Relaxed structures from a DFT study of Sb at the coincidence interface of Cu(111) with β-Si3N4(0001)

They can include metastable forms and reference structures, such as a clean host or a free molecule. Learned potentials proposed many of the starting structures, and made any amorphous part.

A periodic cell (Cu59N32SbSi24), relaxed in r2SCAN with the first 23 atoms held:
116
Lattice="7.5849 0 0 -3.7924 6.5687 0 0 0 25.8632" pbc="T T T"
N 2.398 0.211 22.353
N 6.218 1.977 22.353
Si 0.215 2.674 22.405
N 0.006 4.386 22.438
N 2.779 4.402 22.353
Si -1.581 5.061 22.405
Si 1.384 5.423 22.405
Si 2.376 1.151 23.797
Si 5.415 1.488 23.797
N 1.024 2.183 23.835
N 3.799 2.197 23.798
Si 3.604 3.951 23.797
N -2.411 4.607 23.835
N 1.406 6.37 23.835
Cu 0.073 2.855 25.473
Cu -1.353 5.094 25.473
Cu 1.299 5.21 25.473
Cu 3.699 0.677 25.832
Cu 5.165 2.87 25.832
Cu 2.532 3.043 25.832
Cu 1.276 0.68 25.851
Cu 6.373 0.77 25.851
Cu 3.747 5.14 25.851
Cu -0.004 4.395 1.662
Cu 5.043 0.007 1.941
Cu 1.255 2.219 1.937
Cu -2.517 4.391 1.938
Cu -0.002 0.014 1.996
Cu -1.224 2.221 1.959
Cu 3.788 2.206 1.971
Cu 2.484 4.426 1.954
Cu -1.273 6.535 1.956
Cu -0.013 1.49 4.01
Cu 2.506 1.479 3.993
Cu 5.045 1.488 4
Cu -1.265 3.688 3.96
Cu 1.225 3.685 3.957
Cu 3.769 3.686 3.991
Cu -0.015 5.846 3.963
Cu -2.543 5.861 4.008
Cu 2.503 5.872 4.008
Cu 3.761 0.76 6.043
Cu -0.034 2.958 6.045
Cu 2.49 2.958 6.034
Cu 5.03 2.965 6.038
Cu -1.3 5.149 6.029
Cu 1.231 5.147 6.038
Cu 3.757 5.153 6.047
Cu 1.225 0.775 6.059
Cu 6.288 0.77 6.059
Cu -0.07 4.447 8.043
Cu 7.543 0.046 8.119
Cu 2.469 0.059 8.099
Cu 5.028 0.054 8.105
Cu 1.226 2.228 8.105
Cu 3.763 2.229 8.092
Cu 6.268 2.219 8.117
Cu 2.507 4.433 8.098
Cu 5 4.433 8.094
Cu -1.377 3.714 10.128
Cu -0.085 5.944 10.114
Cu -0.075 1.46 10.227
Cu 2.527 1.476 10.212
Cu 5.002 1.497 10.218
Cu 3.815 3.674 10.218
Cu -2.562 5.892 10.203
Cu 2.514 5.922 10.222
Sb 1.167 3.728 10.325
Cu 3.812 0.635 12.259
Cu 6.269 0.62 12.274
Cu 1.205 0.84 12.275
Cu 5.185 2.975 12.257
Cu 3.982 5.124 12.266
Cu 2.578 2.902 12.358
N 0.038 4.37 13.505
Si 0.301 2.636 13.645
Si -1.597 4.995 13.634
Si 1.391 5.489 13.629
N 2.465 0.137 13.674
N 6.257 2.044 13.677
N 2.744 4.399 13.672
N 3.808 2.191 15.004
Si 2.438 1.131 15.094
Si 5.407 1.525 15.091
N 1.047 2.159 15.146
Si 3.597 3.912 15.093
N -2.397 4.588 15.135
N 1.42 6.375 15.136
N 0.022 4.377 16.533
N 2.415 0.213 16.568
N 6.216 1.967 16.566
Si 0.216 2.662 16.573
N 2.805 4.391 16.564
Si -1.562 5.062 16.571
Si 1.406 5.41 16.568
Si 2.422 1.161 18.015
Si 5.391 1.506 18.012
N 1.019 2.173 18.027
N 3.806 2.191 17.998
Si 3.61 3.907 18.014
N -2.395 4.612 18.023
N 1.423 6.354 18.022
N 2.398 0.219 19.467
N 6.216 1.962 19.465
Si 0.211 2.668 19.478
N 0.012 4.382 19.477
N 2.799 4.399 19.464
Si -1.571 5.066 19.479
Si 1.396 5.412 19.477
Si 2.412 1.169 20.913
Si 5.384 1.505 20.912
N 1.014 2.184 20.93
N 3.801 2.195 20.934
Si 3.607 3.911 20.914
N -2.399 4.614 20.928
N 1.412 6.355 20.927

A periodic cell (Cu59N32SbSi24), relaxed in r2SCAN with the first 23 atoms held:
116
Lattice="7.5849 0 0 -3.7924 6.5687 0 0 0 25.8632" pbc="T T T"
N 2.398 0.211 22.353
N 6.218 1.977 22.353
Si 0.215 2.674 22.405
N 0.006 4.386 22.438
N 2.779 4.402 22.353
Si -1.581 5.061 22.405
Si 1.384 5.423 22.405
Si 2.376 1.151 23.797
Si 5.415 1.488 23.797
N 1.024 2.183 23.835
N 3.799 2.197 23.798
Si 3.604 3.951 23.797
N -2.411 4.607 23.835
N 1.406 6.37 23.835
Cu 0.073 2.855 25.473
Cu -1.353 5.094 25.473
Cu 1.299 5.21 25.473
Cu 3.699 0.677 25.832
Cu 5.165 2.87 25.832
Cu 2.532 3.043 25.832
Cu 1.276 0.68 25.851
Cu 6.373 0.77 25.851
Cu 3.747 5.14 25.851
Cu -0.008 4.373 1.662
Cu 1.253 2.2 1.935
Cu -2.523 4.369 1.942
Cu -1.276 6.509 1.947
Cu 1.248 6.553 1.937
Cu -1.229 2.206 1.96
Cu 3.782 2.185 1.969
Cu 2.482 4.407 1.954
Cu 3.786 6.564 1.995
Cu 2.498 1.43 3.982
Cu 5.037 1.446 3.991
Cu -0.022 1.454 4.005
Cu -1.275 3.648 3.969
Cu 1.217 3.645 3.952
Cu 3.759 3.642 3.99
Cu -2.548 5.817 4.006
Cu -0.023 5.8 3.958
Cu 2.495 5.829 4.007
Cu 1.212 0.707 6.047
Cu 3.743 0.698 6.026
Cu 6.277 0.711 6.048
Cu -0.048 2.902 6.045
Cu 2.471 2.886 6.008
Cu 5.016 2.903 6.036
Cu -1.306 5.084 6.05
Cu 1.215 5.083 6.042
Cu 3.754 5.09 6.043
Cu 2.485 4.301 8.044
Cu 1.201 2.146 8.097
Cu 3.731 2.157 8.076
Cu 6.26 2.169 8.113
Cu -0.067 4.343 8.1
Cu 4.996 4.352 8.103
Cu -1.345 6.549 8.101
Cu 3.734 6.54 8.104
Cu 1.19 6.56 8.062
Cu -1.34 3.631 10.141
Cu -0.148 5.808 10.126
Cu 2.467 1.448 10.182
Cu -0.063 1.469 10.226
Cu 4.953 1.468 10.199
Cu 1.127 3.533 10.16
Cu 3.77 3.544 10.207
Cu -2.532 5.816 10.221
Sb 2.397 5.732 10.334
Cu 3.765 0.702 12.257
Cu 6.238 0.657 12.339
Cu 1.198 0.896 12.254
Cu 5.155 2.948 12.251
Cu 2.438 2.989 12.27
Cu 4.028 5.08 12.306
N 0.019 4.423 13.496
Si 0.308 2.697 13.634
Si -1.617 5.047 13.63
N 2.442 0.192 13.67
N 6.272 2.074 13.688
N 2.718 4.414 13.676
Si 1.376 5.517 13.661
N 3.815 2.22 15.008
Si 2.435 1.173 15.094
Si 5.411 1.557 15.104
N 1.051 2.21 15.139
Si 3.592 3.937 15.092
N -2.403 4.621 15.135
N 1.416 6.407 15.155
N 0.018 4.407 16.535
N 2.408 0.243 16.564
N 6.221 1.992 16.575
Si 0.219 2.692 16.574
N 2.802 4.414 16.566
Si -1.567 5.091 16.57
Si 1.405 5.433 16.58
Si 2.422 1.181 18.015
Si 5.393 1.526 18.018
N 1.021 2.196 18.027
N 3.808 2.21 18
Si 3.61 3.925 18.013
N -2.396 4.633 18.022
N 1.424 6.373 18.032
N 2.398 0.232 19.465
N 6.218 1.975 19.471
Si 0.213 2.682 19.481
N 0.012 4.395 19.479
N 2.799 4.41 19.465
Si -1.572 5.079 19.478
Si 1.397 5.424 19.481
Si 2.413 1.174 20.915
Si 5.384 1.511 20.914
N 1.015 2.19 20.93
N 3.801 2.201 20.934
Si 3.607 3.917 20.913
N -2.4 4.62 20.926
N 1.412 6.362 20.931

A periodic cell (Cu59N32SbSi24), relaxed in r2SCAN with the first 23 atoms held:
116
Lattice="7.5849 0 0 -3.7924 6.5687 0 0 0 25.8632" pbc="T T T"
N 2.398 0.211 22.353
N 6.218 1.977 22.353
Si 0.215 2.674 22.405
N 0.006 4.386 22.438
N 2.779 4.402 22.353
Si -1.581 5.061 22.405
Si 1.384 5.423 22.405
Si 2.376 1.151 23.797
Si 5.415 1.488 23.797
N 1.024 2.183 23.835
N 3.799 2.197 23.798
Si 3.604 3.951 23.797
N -2.411 4.607 23.835
N 1.406 6.37 23.835
Cu 0.073 2.855 25.473
Cu -1.353 5.094 25.473
Cu 1.299 5.21 25.473
Cu 3.699 0.677 25.832
Cu 5.165 2.87 25.832
Cu 2.532 3.043 25.832
Cu 1.276 0.68 25.851
Cu 6.373 0.77 25.851
Cu 3.747 5.14 25.851
Cu 0.015 4.386 1.661
Cu -1.203 2.214 1.949
Cu 1.274 2.208 1.936
Cu -2.498 4.381 1.933
Cu 1.269 6.566 1.937
Cu 0.013 0.006 1.997
Cu 3.807 2.195 1.967
Cu 2.506 4.417 1.957
Cu -1.256 6.525 1.954
Cu -1.227 3.666 3.949
Cu 0.018 1.476 4.006
Cu 2.54 1.46 3.986
Cu 5.084 1.469 3.988
Cu 1.261 3.666 3.952
Cu 3.804 3.665 3.987
Cu -2.509 5.836 4.002
Cu 0.021 5.822 3.951
Cu 2.536 5.85 4.013
Cu 1.272 0.737 6.038
Cu 3.815 0.727 6.016
Cu 0.014 2.937 6.036
Cu 2.536 2.936 6.025
Cu 5.085 2.939 6.022
Cu -1.241 5.108 6.018
Cu 1.278 5.116 6.044
Cu 6.34 0.74 6.058
Cu 3.81 5.122 6.051
Cu 3.84 2.214 8.027
Cu -1.255 6.544 8.038
Cu 0.012 0.006 8.134
Cu 5.095 0.012 8.1
Cu -1.242 2.188 8.112
Cu 1.253 2.206 8.052
Cu -2.509 4.398 8.093
Cu 0.019 4.395 8.086
Cu 2.563 4.416 8.111
Cu -1.224 3.673 10.118
Cu 1.259 3.721 10.124
Cu 0.072 5.791 10.139
Sb 2.573 1.484 10.229
Cu 5.133 1.478 10.206
Cu 3.874 3.707 10.205
Cu -2.503 5.8 10.246
Cu 2.548 5.843 10.241
Cu -0.039 1.488 10.255
Cu 5.22 3.014 12.238
Cu 3.871 0.541 12.325
Cu 6.272 0.621 12.27
Cu 1.151 0.854 12.343
Cu 2.408 3.045 12.301
Cu 3.956 5.115 12.268
N -0.002 4.38 13.532
Si 0.268 2.651 13.648
Si -1.634 5.006 13.646
Si 1.345 5.501 13.65
N 2.442 0.149 13.685
N 6.226 2.048 13.68
N 2.71 4.428 13.676
N 3.782 2.204 15.005
Si 2.413 1.148 15.101
Si 5.381 1.538 15.099
N 1.022 2.173 15.15
Si 3.566 3.922 15.096
N -2.43 4.603 15.145
N 1.394 6.388 15.153
N -0.001 4.388 16.542
N 2.395 0.224 16.572
N 6.194 1.98 16.571
Si 0.195 2.673 16.579
N 2.78 4.399 16.57
Si -1.585 5.073 16.576
Si 1.383 5.42 16.58
Si 2.406 1.169 18.018
Si 5.375 1.514 18.018
N 1.003 2.181 18.029
N 3.791 2.199 18.003
Si 3.593 3.913 18.016
N -2.413 4.62 18.028
N 1.408 6.362 18.032
N 2.388 0.223 19.468
N 6.206 1.968 19.469
Si 0.201 2.674 19.482
N 0.002 4.387 19.481
N 2.788 4.403 19.469
Si -1.582 5.071 19.48
Si 1.386 5.417 19.482
Si 2.407 1.171 20.914
Si 5.379 1.508 20.915
N 1.01 2.186 20.929
N 3.796 2.197 20.935
Si 3.602 3.913 20.914
N -2.405 4.616 20.93
N 1.407 6.359 20.931

A periodic cell (Cu59N32SbSi24), relaxed in r2SCAN with the first 23 atoms held:
116
Lattice="7.5849 0 0 -3.7924 6.5687 0 0 0 25.8632" pbc="T T T"
N 2.398 0.211 22.353
N 6.218 1.977 22.353
Si 0.215 2.674 22.405
N 0.006 4.386 22.438
N 2.779 4.402 22.353
Si -1.581 5.061 22.405
Si 1.384 5.423 22.405
Si 2.376 1.151 23.797
Si 5.415 1.488 23.797
N 1.024 2.183 23.835
N 3.799 2.197 23.798
Si 3.604 3.951 23.797
N -2.411 4.607 23.835
N 1.406 6.37 23.835
Cu 0.073 2.855 25.473
Cu -1.353 5.094 25.473
Cu 1.299 5.21 25.473
Cu 3.699 0.677 25.832
Cu 5.165 2.87 25.832
Cu 2.532 3.043 25.832
Cu 1.276 0.68 25.851
Cu 6.373 0.77 25.851
Cu 3.747 5.14 25.851
Cu 0.027 4.381 1.659
Cu -1.191 2.21 1.945
Cu 1.288 2.202 1.937
Cu -2.489 4.378 1.928
Cu -1.245 6.518 1.945
Cu 1.278 6.559 1.931
Cu 0.023 0.003 1.993
Cu 3.818 2.19 1.963
Cu 2.516 4.41 1.955
Cu -1.204 3.659 3.937
Cu 0.043 5.815 3.945
Cu 2.565 1.445 3.982
Cu 0.043 1.465 4.003
Cu 5.107 1.46 3.983
Cu 1.284 3.655 3.95
Cu 3.83 3.654 3.977
Cu -2.483 5.832 3.99
Cu 2.559 5.843 4
Cu 1.31 0.722 6.036
Cu 3.851 0.716 6.018
Cu 0.049 2.918 6.028
Cu 2.572 2.916 6.008
Cu 5.12 2.924 6.017
Cu -1.205 5.095 6.005
Cu 1.315 5.105 6.017
Cu 3.85 5.112 6.021
Cu 6.376 0.726 6.051
Cu 3.86 2.186 8.047
Cu -1.205 6.541 8.044
Cu -1.202 2.174 8.104
Cu 1.317 2.169 8.065
Cu -2.456 4.392 8.06
Cu 0.064 4.378 8.053
Cu 2.61 4.389 8.05
Cu -3.73 6.556 8.119
Cu 1.34 6.56 8.09
Cu 2.609 1.377 10.032
Cu 1.319 3.672 10.018
Cu -1.171 3.659 10.101
Cu 3.932 3.683 10.067
Cu 0.088 5.812 10.1
Cu 5.106 1.446 10.162
Cu 0.042 1.462 10.202
Cu 2.591 5.831 10.21
Cu -2.417 5.854 10.197
Sb 2.529 2.993 12.113
Cu 3.812 0.552 12.213
Cu 6.265 0.628 12.227
Cu 5.232 3.001 12.189
Cu 4.056 5.171 12.215
Cu 1.186 0.836 12.27
N 0.004 4.364 13.551
Si -1.632 4.983 13.644
Si 1.293 5.556 13.64
N 2.435 0.126 13.685
N 6.211 2.031 13.672
Si 0.223 2.644 13.697
N 2.714 4.53 13.699
N 3.754 2.224 15.003
Si 2.407 1.129 15.098
Si 5.355 1.553 15.099
Si 3.558 3.947 15.113
N 1.014 2.161 15.156
N -2.429 4.589 15.151
N 1.351 6.408 15.161
N -0.007 4.386 16.545
N 2.388 0.22 16.575
N 6.183 1.984 16.568
Si 0.187 2.671 16.587
N 2.77 4.418 16.578
Si -1.591 5.069 16.58
Si 1.366 5.431 16.583
Si 2.401 1.168 18.019
Si 5.366 1.52 18.02
N 0.997 2.179 18.031
N 3.781 2.205 17.998
Si 3.585 3.92 18.021
N -2.419 4.621 18.032
N 1.395 6.369 18.036
N 2.385 0.224 19.469
N 6.201 1.971 19.468
Si 0.196 2.675 19.485
N -0.002 4.388 19.48
N 2.782 4.407 19.472
Si -1.586 5.072 19.483
Si 1.38 5.421 19.485
Si 2.406 1.171 20.916
Si 5.376 1.51 20.918
N 1.008 2.186 20.928
N 3.793 2.198 20.933
Si 3.6 3.914 20.915
N -2.407 4.616 20.931
N 1.404 6.361 20.933

A periodic cell (Cu59N32SbSi24), relaxed in r2SCAN with the first 23 atoms held:
116
Lattice="7.5849 0 0 -3.7924 6.5687 0 0 0 25.8632" pbc="T T T"
N 2.398 0.211 22.353
N 6.218 1.977 22.353
Si 0.215 2.674 22.405
N 0.006 4.386 22.438
N 2.779 4.402 22.353
Si -1.581 5.061 22.405
Si 1.384 5.423 22.405
Si 2.376 1.151 23.797
Si 5.415 1.488 23.797
N 1.024 2.183 23.835
N 3.799 2.197 23.798
Si 3.604 3.951 23.797
N -2.411 4.607 23.835
N 1.406 6.37 23.835
Cu 0.073 2.855 25.473
Cu -1.353 5.094 25.473
Cu 1.299 5.21 25.473
Cu 3.699 0.677 25.832
Cu 5.165 2.87 25.832
Cu 2.532 3.043 25.832
Cu 1.276 0.68 25.851
Cu 6.373 0.77 25.851
Cu 3.747 5.14 25.851
Cu 0.003 4.388 1.658
Cu 1.26 2.212 1.926
Cu -2.514 4.384 1.93
Cu 2.489 4.418 1.945
Cu -1.268 6.525 1.944
Cu 1.256 6.566 1.931
Cu 0.002 0.007 1.988
Cu -1.217 2.218 1.951
Cu 3.794 2.199 1.959
Cu -1.254 3.679 3.946
Cu 1.235 3.671 3.941
Cu -0.006 5.828 3.946
Cu -0.001 1.48 3.991
Cu 2.517 1.46 3.963
Cu 5.057 1.474 3.975
Cu 3.779 3.671 3.973
Cu -2.531 5.843 3.994
Cu 2.512 5.853 3.991
Cu 1.252 0.75 6.019
Cu 3.78 0.738 6.003
Cu 6.309 0.75 6.023
Cu -0.02 2.944 6.021
Cu 2.504 2.925 5.989
Cu 5.048 2.947 6.005
Cu -1.279 5.126 6.035
Cu 1.241 5.124 6.018
Cu 3.781 5.13 6.021
Cu 5.043 0.031 8.049
Cu 3.765 2.21 8.042
Cu 2.512 4.364 8.016
Cu -0.002 0.031 8.065
Cu 2.505 0.034 8.083
Cu 1.228 2.209 8.054
Cu 6.282 2.212 8.076
Cu -0.032 4.405 8.073
Cu 5.015 4.406 8.084
Cu 2.538 5.75 9.987
Cu -0.043 1.529 10.117
Cu 2.459 1.53 10.119
Cu 4.959 1.516 10.114
Cu -1.292 3.718 10.105
Cu 1.21 3.684 10.088
Cu -0.005 5.87 10.088
Cu 3.77 3.652 10.154
Cu -2.497 5.875 10.17
Sb 6.123 0.549 12.131
Cu 3.565 0.756 12.155
Cu 1.138 0.94 12.219
Cu 5.14 3.03 12.222
Cu 2.357 3.056 12.192
Cu 3.966 5.064 12.2
N -0.027 4.415 13.522
Si 0.299 2.69 13.636
Si -1.675 5.035 13.613
N 2.387 0.179 13.656
N 6.229 2.078 13.711
N 2.692 4.359 13.696
Si 1.345 5.412 13.776
N 3.784 2.189 15.034
Si 2.399 1.149 15.087
Si 5.377 1.553 15.137
N 1.02 2.194 15.146
Si 3.569 3.903 15.103
N -2.433 4.602 15.135
N 1.401 6.395 15.182
N 0.001 4.397 16.541
N 2.383 0.226 16.562
N 6.204 1.986 16.589
Si 0.203 2.681 16.583
N 2.783 4.398 16.579
Si -1.59 5.075 16.568
Si 1.389 5.42 16.613
Si 2.407 1.167 18.014
Si 5.378 1.52 18.035
N 1.009 2.186 18.03
N 3.793 2.197 18.007
Si 3.597 3.912 18.023
N -2.409 4.618 18.026
N 1.412 6.368 18.049
N 2.388 0.223 19.465
N 6.21 1.972 19.477
Si 0.206 2.676 19.486
N 0.005 4.389 19.48
N 2.791 4.403 19.473
Si -1.58 5.071 19.48
Si 1.389 5.417 19.494
Si 2.409 1.169 20.915
Si 5.38 1.509 20.921
N 1.013 2.186 20.93
N 3.797 2.196 20.934
Si 3.605 3.912 20.918
N -2.403 4.615 20.928
N 1.407 6.361 20.935

A slab (Cu59N32SbSi24), relaxed in r2SCAN with the first 23 atoms held:
116
Lattice="7.5849 0 0 -3.7924 6.5687 0 0 0 37.65" pbc="T T F"
N 2.398 0.211 15.464
N 6.218 1.977 15.464
Si 0.215 2.674 15.516
N 0.006 4.386 15.549
N 2.779 4.402 15.464
Si -1.581 5.061 15.516
Si 1.384 5.423 15.516
Si 2.376 1.151 16.909
Si 5.415 1.488 16.909
N 1.024 2.183 16.947
N 3.798 2.197 16.91
Si 3.604 3.951 16.909
N -2.411 4.607 16.947
N 1.406 6.37 16.947
Cu 0.073 2.856 18.585
Cu -1.353 5.094 18.585
Cu 1.298 5.21 18.585
Cu 3.698 0.677 18.944
Cu 5.165 2.87 18.944
Cu 2.532 3.043 18.944
Cu 1.276 0.68 18.962
Cu 6.373 0.77 18.962
Cu 3.747 5.14 18.962
N 0.006 4.386 6.494
N 2.367 0.26 6.71
N 6.191 1.925 6.71
N 2.837 4.404 6.71
Si -0.025 2.71 6.965
Si 1.474 5.197 6.964
Si -1.43 5.251 6.965
Si 2.404 1.184 8.114
Si 5.373 1.495 8.114
Si 3.619 3.911 8.114
N 3.799 2.196 8.156
N 1.031 2.269 8.216
N -2.34 4.557 8.216
N 1.327 6.332 8.216
N 2.35 0.248 9.639
N 6.21 1.916 9.639
N 0.006 4.386 9.643
N 2.836 4.425 9.639
Si 0.184 2.659 9.693
Si -1.579 5.095 9.693
Si 1.413 5.404 9.693
Si 2.412 1.17 11.099
Si 5.381 1.509 11.099
N 1.013 2.193 11.13
N 3.799 2.196 11.11
Si 3.603 3.911 11.099
N -2.397 4.611 11.13
N 1.402 6.355 11.13
N 2.387 0.226 12.562
N 6.211 1.959 12.562
Si 0.203 2.672 12.587
N 0.006 4.386 12.588
N 2.798 4.404 12.562
Si -1.577 5.072 12.587
Si 1.392 5.414 12.587
Si 2.41 1.169 14.016
Si 5.383 1.508 14.016
N 1.011 2.185 14.037
N 3.799 2.197 14.043
Si 3.603 3.913 14.016
N -2.403 4.617 14.037
N 1.41 6.357 14.037
Cu 0.002 4.382 20.652
Cu -1.22 2.212 20.942
Cu 1.261 2.205 20.923
Cu -2.517 4.379 20.927
Cu 2.49 4.414 20.937
Cu -1.27 6.525 20.939
Cu 1.255 6.564 20.927
Cu 0.002 0.005 20.985
Cu 3.794 2.193 20.956
Cu 1.242 3.661 22.949
Cu -0.004 1.472 23.011
Cu 2.516 1.454 22.986
Cu 5.06 1.464 22.989
Cu -1.254 3.664 22.958
Cu 3.775 3.662 22.988
Cu -2.532 5.837 23.007
Cu -0.007 5.821 22.957
Cu 2.513 5.842 23.007
Cu 3.781 0.728 25.029
Cu -0.006 2.933 25.049
Cu 2.506 2.922 25.048
Cu 5.043 2.929 25.03
Cu 1.244 5.104 25.046
Cu 1.245 0.735 25.062
Cu 6.31 0.729 25.065
Cu -1.277 5.108 25.051
Cu 3.779 5.117 25.062
Cu 2.504 0.003 27.097
Cu 1.233 2.187 27.129
Cu 3.775 2.186 27.1
Cu 6.303 2.198 27.092
Cu -0.023 4.38 27.125
Cu 2.506 4.392 27.117
Cu 5.034 4.384 27.107
Cu 1.241 6.563 27.1
Cu 7.561 0.004 27.157
Cu 2.494 1.442 29.139
Cu 5.057 1.445 29.124
Cu 3.776 3.66 29.135
Cu -0.043 1.501 29.226
Cu -1.277 3.664 29.173
Cu 1.228 3.656 29.176
Cu -2.521 5.822 29.189
Cu -0.032 5.819 29.171
Cu 2.464 5.829 29.222
Cu 3.744 0.723 31.141
Cu 2.562 2.879 31.119
Cu 5.021 2.921 31.138
Cu 1.299 0.73 31.168
Cu 3.801 5.04 31.166
Sb 6.311 0.695 31.583

A slab (Cu59N32SbSi24), relaxed in r2SCAN with the first 23 atoms held:
116
Lattice="7.5849 0 0 -3.7924 6.5687 0 0 0 37.65" pbc="T T F"
N 2.398 0.211 15.464
N 6.218 1.977 15.464
Si 0.215 2.674 15.516
N 0.006 4.386 15.549
N 2.779 4.402 15.464
Si -1.581 5.061 15.516
Si 1.384 5.423 15.516
Si 2.376 1.151 16.909
Si 5.415 1.488 16.909
N 1.024 2.183 16.947
N 3.798 2.197 16.91
Si 3.604 3.951 16.909
N -2.411 4.607 16.947
N 1.406 6.37 16.947
Cu 0.073 2.856 18.585
Cu -1.353 5.094 18.585
Cu 1.298 5.21 18.585
Cu 3.698 0.677 18.944
Cu 5.165 2.87 18.944
Cu 2.532 3.043 18.944
Cu 1.276 0.68 18.962
Cu 6.373 0.77 18.962
Cu 3.747 5.14 18.962
N 0.006 4.386 6.497
N 2.367 0.26 6.712
N 6.191 1.925 6.712
N 2.837 4.405 6.712
Si -0.025 2.71 6.967
Si 1.473 5.197 6.967
Si -1.43 5.251 6.967
Si 2.404 1.184 8.116
Si 5.373 1.495 8.116
Si 3.619 3.911 8.116
N 3.798 2.197 8.157
N 1.031 2.269 8.218
N -2.34 4.557 8.218
N 1.327 6.332 8.218
N 2.35 0.248 9.64
N 6.21 1.916 9.64
N 0.006 4.386 9.645
N 2.835 4.425 9.64
Si 0.184 2.659 9.695
Si -1.579 5.095 9.695
Si 1.413 5.404 9.695
Si 2.412 1.17 11.101
Si 5.38 1.509 11.101
N 1.013 2.193 11.132
N 3.798 2.197 11.111
Si 3.603 3.91 11.101
N -2.397 4.611 11.132
N 1.402 6.355 11.132
N 2.387 0.226 12.563
N 6.211 1.96 12.563
Si 0.203 2.672 12.588
N 0.006 4.386 12.589
N 2.797 4.404 12.563
Si -1.577 5.072 12.588
Si 1.392 5.414 12.588
Si 2.409 1.169 14.017
Si 5.383 1.508 14.017
N 1.011 2.185 14.038
N 3.798 2.197 14.043
Si 3.603 3.913 14.017
N -2.403 4.617 14.038
N 1.41 6.357 14.037
Cu 0.002 4.386 20.645
Cu -1.22 2.216 20.941
Cu 1.26 2.21 20.928
Cu -2.517 4.382 20.927
Cu 2.49 4.417 20.943
Cu -1.27 6.529 20.939
Cu 1.254 6.567 20.927
Cu 0.004 0.006 20.983
Cu 3.795 2.197 20.959
Cu -0.007 1.477 23.008
Cu 2.515 1.46 22.988
Cu 5.06 1.471 22.988
Cu -1.256 3.673 22.958
Cu 1.234 3.671 22.96
Cu 3.777 3.67 22.991
Cu -2.53 5.842 23.011
Cu -0.01 5.829 22.956
Cu 2.514 5.853 23.006
Cu 3.779 0.735 25.028
Cu 2.5 2.935 25.037
Cu 5.043 2.942 25.03
Cu 1.242 0.745 25.063
Cu 6.305 0.741 25.067
Cu -0.019 2.94 25.053
Cu -1.275 5.117 25.068
Cu 1.239 5.126 25.051
Cu 3.778 5.128 25.064
Cu 2.506 0.02 27.111
Cu 5.028 0.016 27.112
Cu 7.564 0.014 27.141
Cu 1.232 2.214 27.121
Cu 3.766 2.205 27.08
Cu 6.293 2.209 27.104
Cu -0.015 4.388 27.15
Cu 2.495 4.399 27.109
Cu 5.032 4.392 27.12
Cu 2.477 1.482 29.14
Cu 5.02 1.48 29.137
Cu 3.745 3.679 29.137
Cu -0.05 1.508 29.181
Cu -1.281 3.674 29.192
Cu -2.525 5.839 29.191
Cu -0.03 5.84 29.19
Cu 2.465 5.856 29.177
Cu 1.225 3.674 29.258
Cu 6.275 0.749 31.135
Cu 3.759 0.787 31.124
Cu 4.985 2.915 31.123
Cu 1.195 0.716 31.158
Cu 3.768 5.163 31.154
Sb 2.37 2.999 31.605
